Relaxed point defects in AlBiB2O6 (P63/m)

Each is one defect in a periodic cell, named by the atoms that it adds and removes. Nearby atoms may have rearranged, and its site needn't be the most stable one. Unless it was free, the lattice is the bulk crystal's, which may come from another functional.

One O vacancy (Al14B28Bi14O83), relaxed in r2SCAN:
139
Lattice="0 0 -10.4841 -2.3749 12.3401 0 11.8743 -4.1134 0" pbc="T T T"
Al 0.037 0.033 -10.46
Al 9.495 0.007 -10.46
Al 4.767 8.228 -10.48
Al 0.011 8.254 -10.481
B 9.517 -2.751 -9.407
O 4.266 -1.414 -9.408
O 6.143 0.361 -9.362
B 7.068 1.392 -9.444
O 1.801 2.735 -9.415
O 6.608 2.671 -9.422
O 3.869 4.413 -9.399
O 1.345 5.326 -9.41
O 6.095 5.286 -9.404
B -0.012 5.528 -9.426
B 4.743 5.48 -9.441
B 9.52 5.511 -9.412
O -0.504 6.805 -9.359
O 4.243 6.761 -9.376
O 6.28 8.521 -9.352
O 1.526 8.573 -9.361
O -1.002 9.406 -9.374
O 3.746 9.424 -9.39
B 2.391 9.635 -9.44
O 10.879 -2.953 -9.349
O 9.034 -1.467 -9.333
O 10.998 0.346 -9.338
O 1.653 0.4 -9.305
O 8.411 1.122 -9.349
B 2.421 1.531 -9.265
O 8.636 4.459 -9.346
O 9.061 6.806 -9.329
Bi 4.544 2.585 -8.068
Bi 7.115 6.816 -7.851
Bi 2.379 6.851 -7.868
Bi 7.134 -1.347 -7.821
Bi 9.455 2.733 -7.841
Bi -0.041 2.764 -7.846
Bi 0.004 10.979 -7.843
O 4.262 -1.475 -6.372
O 8.49 1.115 -6.362
O 1.862 2.616 -6.373
O 3.848 4.408 -6.385
O 1.333 5.262 -6.383
O 6.093 5.263 -6.351
O 4.254 6.75 -6.388
O -0.52 6.758 -6.36
O 1.519 8.519 -6.362
O 6.271 8.502 -6.361
O -1.022 9.388 -6.359
O 3.741 9.377 -6.385
O 10.853 -2.96 -6.339
B 9.497 -2.765 -6.289
O 8.991 -1.487 -6.343
O 1.495 0.263 -6.333
O 6.267 0.285 -6.342
O 10.998 0.294 -6.341
O 3.705 1.115 -6.319
B 2.355 1.334 -6.285
B 7.129 1.368 -6.278
O 6.67 2.629 -6.295
O 8.645 4.4 -6.347
B 4.73 5.448 -6.325
B -0.019 5.48 -6.302
B 9.496 5.476 -6.289
O 8.985 6.748 -6.335
B 2.38 9.585 -6.316
Al 2.376 4.099 -5.269
Al 7.101 4.086 -5.257
Al -0.007 8.218 -5.253
Al 4.758 8.202 -5.259
Al 4.75 -0.009 -5.235
Al 9.494 -0.011 -5.226
Al 9.49 8.211 -5.224
B 7.123 -1.394 -4.178
B -0.002 2.743 -4.18
B 4.739 2.727 -4.19
B 9.501 2.738 -4.162
B 2.375 6.836 -4.206
B 7.124 6.829 -4.18
B -0.002 10.957 -4.172
O 5.764 -1.193 -4.14
O 10.517 -1.159 -4.115
O 3.246 -0.328 -4.093
O 7.975 -0.315 -4.102
O 5.239 1.447 -4.098
O 0.486 1.458 -4.107
O 9.985 1.455 -4.105
O 3.382 2.932 -4.136
O 8.146 2.952 -4.08
O 0.861 3.809 -4.135
O 5.596 3.798 -4.117
O 7.613 5.548 -4.109
O 2.867 5.56 -4.14
O 5.769 7.048 -4.136
O 1.022 7.062 -4.142
O -1.513 7.919 -4.114
O 3.24 7.906 -4.149
O 7.987 7.897 -4.106
O 0.489 9.673 -4.14
O 5.248 9.67 -4.124
O -1.355 11.174 -4.102
Bi 7.139 1.391 -2.654
Bi 2.365 9.555 -2.684
Bi 9.53 -2.762 -2.602
Bi 2.369 1.379 -2.62
Bi 0.002 5.496 -2.618
Bi 4.757 5.48 -2.645
Bi 9.5 5.485 -2.608
O 5.826 -1.197 -1.209
O 0.849 3.833 -1.154
O 5.616 3.8 -1.155
O 7.685 -2.662 -1.11
B 7.185 -1.391 -1.085
O 10.516 -1.156 -1.093
O 3.271 -0.275 -1.083
O 8.004 -0.301 -1.099
O 0.5 1.482 -1.11
O 5.214 1.459 -1.084
O 10.004 1.473 -1.092
B 4.739 2.748 -1.066
B -0.003 2.757 -1.055
O 3.384 2.969 -1.128
O 8.159 2.97 -1.116
O 2.862 5.595 -1.149
O 7.637 5.585 -1.11
B 2.386 6.882 -1.072
O 1.031 7.107 -1.133
O 5.789 7.076 -1.125
O -1.5 7.936 -1.12
O 3.259 7.939 -1.127
O 8.011 7.931 -1.098
O 0.506 9.715 -1.128
O -1.322 11.228 -1.077
B 9.512 2.755 -1.048
B 7.142 6.866 -1.049
B 0.026 10.995 -1.035
Al 4.85 -0.104 -0.144
Al 7.127 4.124 -0.005
Al 2.35 4.16 -0.038
